Relaxed structures: R-3m CaCN2(01-12) on Fd-3m Si(110)

3 cells of CaCN2(01-12) on 3 of Si(110), with [20-2-1] along [1-1-2]; the film is strained by +4.7% and +1.0% in the plane and −1.2% along its normal. The learned potential PET-MAD placed the film on the substrate, for up to three pairs of terminations. DFT then relaxed up to 6 Å on each side of the interface, with the rest of the substrate held and the rest of the film rigid, and the same atoms of each slab alone.

The interface (21 C, 21 Ca, 6 H, 42 N and 72 Si atoms), relaxed in r2SCAN+rVV10:
162
Lattice="3.8403 5.431 0 -7.6806 5.431 0 0 0 56" pbc="T T F"
H 0.008 2.223 6.796
H -5.749 4.58 6.796
H -1.909 4.58 6.796
H 1.932 4.58 6.796
H -3.832 7.654 6.796
H 0.008 7.654 6.796
Si 0.008 1.355 8.012
Si -5.753 5.451 8.011
Si -1.913 5.451 8.011
Si 1.927 5.451 8.011
Si -3.832 6.786 8.012
Si 0.008 6.786 8.012
Si -3.835 2.723 9.912
Si 0.006 2.723 9.912
Si -5.754 4.077 9.91
Si -1.914 4.077 9.91
Si 1.927 4.077 9.91
Si -3.835 8.154 9.912
Si 0.004 1.359 11.824
Si -5.758 5.435 11.826
Si -1.918 5.435 11.826
Si 1.922 5.435 11.826
Si -3.836 6.79 11.824
Si 0.004 6.79 11.824
Si -3.84 2.716 13.739
Si 0 2.716 13.739
Si -5.76 4.073 13.739
Si -1.92 4.073 13.739
Si 1.92 4.073 13.739
Si -3.84 8.146 13.739
Si 0 1.358 15.659
Si -5.76 5.431 15.659
Si -1.92 5.431 15.659
Si 1.92 5.431 15.659
Si -3.84 6.789 15.659
Si 0 6.789 15.659
Si -3.84 2.716 17.579
Si 0 2.716 17.579
Si -5.76 4.073 17.579
Si -1.92 4.073 17.579
Si 1.92 4.073 17.579
Si -3.84 8.146 17.579
Si 0 1.358 19.499
Si -5.76 5.431 19.499
Si -1.92 5.431 19.499
Si 1.92 5.431 19.499
Si -3.84 6.789 19.499
Si 0 6.789 19.499
Si -3.84 2.716 21.419
Si 0 2.716 21.419
Si -5.76 4.073 21.419
Si -1.92 4.073 21.419
Si 1.92 4.073 21.419
Si -3.84 8.146 21.419
Si 0 1.358 23.34
Si -5.76 5.431 23.34
Si -1.92 5.431 23.34
Si 1.92 5.431 23.34
Si -3.84 6.789 23.34
Si 0 6.789 23.34
Si -3.832 2.75 25.245
Si 1.904 4.056 25.233
Si -0.012 2.698 25.287
Si -1.9 4.095 25.287
Si -3.85 8.136 25.255
Si -1.937 9.502 25.266
Si 1.862 5.387 27.141
Si -0.052 1.29 27.207
Si -5.776 5.435 27.193
Si -1.869 5.529 27.187
Si -3.854 6.775 27.166
Si 0.056 6.885 27.182
Si -2.007 9.338 28.958
Si 0.009 2.71 29.078
Si -1.87 4.133 29.081
Si 1.88 4.098 29.062
Si -3.936 8.035 29.104
Si -0.011 8.119 29.186
N -6.037 4.724 30.651
N -0.095 1.898 30.805
N -1.558 4.928 30.792
C -0.526 5.319 31.4
C 0.95 2.08 31.486
C -5.206 4.333 31.476
Ca 3.118 4.759 31.456
Ca -3.514 6.331 31.494
Ca -2.424 2.579 31.627
N 0.394 5.714 32.085
N -5.721 7.654 32.128
N -4.31 4.077 32.255
N 3.169 4.734 33.947
N -3.221 6.561 33.942
N -1.963 2.756 34.03
C -2.155 6.916 34.447
C -3.438 10.523 34.442
C -0.895 3.165 34.483
Ca -4.039 4.165 34.542
Ca 0.966 5.887 34.458
Ca -5.352 7.797 34.466
N 0.169 3.582 34.944
N -6.204 5.446 34.927
N -1.088 7.266 34.95
N -3.81 4.188 36.896
N 1.31 5.998 36.896
N -5.09 7.809 36.896
Ca 0.431 3.744 37.365
C -2.77 4.652 37.364
Ca -5.97 5.555 37.365
C 2.35 6.462 37.364
Ca -0.849 7.365 37.365
C -4.05 8.273 37.364
N -0.45 1.493 37.834
N -1.73 5.114 37.834
N -3.01 8.734 37.834
N 0.761 3.768 39.78
N -5.64 5.578 39.78
N -0.519 7.388 39.78
Ca -0.119 1.513 40.249
C -3.32 2.421 40.248
C 1.8 4.231 40.248
Ca -1.399 5.134 40.249
C -4.6 6.041 40.248
Ca -2.679 8.755 40.249
N -2.28 2.883 40.717
N 2.841 4.693 40.717
N -3.56 6.503 40.717
N 0.211 1.536 42.663
N -1.069 5.157 42.663
N -2.349 8.778 42.663
C 1.251 2 43.132
Ca -1.949 2.903 43.133
C -5.15 3.811 43.132
Ca 3.171 4.713 43.133
C -0.03 5.621 43.132
Ca -3.229 6.524 43.133
N -4.11 4.272 43.601
N 1.011 6.083 43.601
N -5.39 7.893 43.601
N -1.699 3.041 45.582
N 3.421 4.851 45.582
N -2.979 6.661 45.582
C -0.608 3.432 45.989
Ca -3.807 4.338 46.046
C -7.009 5.242 45.989
Ca 1.313 6.148 46.046
C -1.888 7.052 45.989
Ca -5.088 7.959 46.046
N 0.482 3.821 46.396
N -5.918 5.632 46.396
N -0.798 7.442 46.396
N -3.678 4.385 48.547
N 1.442 6.195 48.547
N -4.958 8.005 48.547
Ca 0.595 3.856 48.793
Ca -5.806 5.667 48.793
Ca -0.685 7.477 48.793
C -1.265 1.165 48.862
C -2.545 4.785 48.862
C -3.826 8.406 48.862
N -0.147 1.558 49.145
N -1.427 5.178 49.145
N -2.707 8.799 49.145

The strained slab of R-3m CaCN2(01-12) alone (21 C, 21 Ca and 42 N atoms), relaxed in r2SCAN+rVV10:
84
Lattice="3.8403 5.431 0 -7.6806 5.431 0 0 0 32" pbc="T T F"
N -0.107 1.507 7.184
N -1.387 5.128 7.184
N -2.667 8.748 7.184
C 1.018 1.904 7.447
C -0.263 5.525 7.447
C -1.543 9.146 7.447
Ca -2.119 2.832 7.497
Ca 3.001 4.643 7.497
Ca -3.399 6.453 7.497
N -4.244 4.118 7.731
N 0.877 5.928 7.731
N -5.524 7.738 7.731
N -2.042 2.86 9.888
N 3.079 4.67 9.888
N -3.322 6.48 9.888
Ca -4.147 4.156 10.224
Ca 0.973 5.966 10.224
Ca -5.427 7.777 10.224
C -0.945 3.253 10.282
C -2.225 6.873 10.282
C -3.505 10.494 10.282
N 0.153 3.647 10.671
N -6.248 5.457 10.671
N -1.127 7.267 10.671
N -3.849 4.219 12.647
N 1.272 6.029 12.647
N -5.129 7.839 12.647
Ca 0.392 3.775 13.117
C -2.809 4.683 13.116
Ca -6.009 5.585 13.117
C 2.311 6.493 13.116
Ca -0.888 7.395 13.117
C -4.089 8.303 13.116
N -0.489 1.524 13.585
N -1.769 5.144 13.585
N -3.049 8.765 13.585
N 0.722 3.798 15.531
N -5.679 5.608 15.531
N -0.558 7.419 15.531
Ca -0.158 1.544 16
C -3.359 2.451 16
C 1.762 4.262 16
Ca -1.438 5.165 16
C -4.639 6.072 16
Ca -2.718 8.785 16
N -2.318 2.913 16.469
N 2.802 4.724 16.469
N -3.599 6.534 16.469
N 0.172 1.567 18.415
N -1.108 5.188 18.415
N -2.388 8.808 18.415
C 1.212 2.031 18.883
Ca -1.988 2.933 18.884
C -5.189 3.841 18.883
Ca 3.133 4.744 18.884
C -0.068 5.652 18.883
Ca -3.268 6.554 18.884
N -4.148 4.303 19.352
N 0.972 6.113 19.352
N -5.428 7.924 19.352
N -1.738 3.071 21.333
N 3.383 4.882 21.333
N -3.018 6.692 21.333
C -0.647 3.462 21.74
C -7.048 5.273 21.74
C -1.927 7.083 21.74
Ca -3.846 4.369 21.797
Ca 1.274 6.179 21.797
Ca -5.126 7.989 21.797
N 0.444 3.852 22.147
N -5.957 5.662 22.147
N -0.836 7.473 22.147
N -3.717 4.415 24.299
N 1.403 6.226 24.299
N -4.997 8.036 24.299
Ca 0.556 3.887 24.545
Ca -5.845 5.697 24.545
Ca -0.724 7.508 24.545
C -1.304 1.195 24.613
C -2.584 4.816 24.613
C -3.864 8.437 24.613
N -0.186 1.588 24.897
N -1.466 5.209 24.897
N -2.746 8.83 24.897
